Relaxed crystal structures

TaMnB2 (Pmc21), relaxed in r2SCAN:
{"group": "Pmc2_1", "cell": {"a": 3.034, "b": 4.478, "c": 5.915}, "sites": [["Mn", "2a", 0, 0.8737, 0.175], ["Ta", "2b", 0.5, 0.3769, 0.3218], ["B", "2a", 0, 0.3261, 0.0227], ["B", "2b", 0.5, 0.1263, 0.9627]]}

TaMn2B (Fm-3m), relaxed in r2SCAN:
{"group": "Fm-3m", "cell": {"a": 5.651}, "sites": [["B", "4a", 0, 0, 0], ["Ta", "4b", 0.5, 0.5, 0.5], ["Mn", "8c", 0.25, 0.25, 0.25]]}
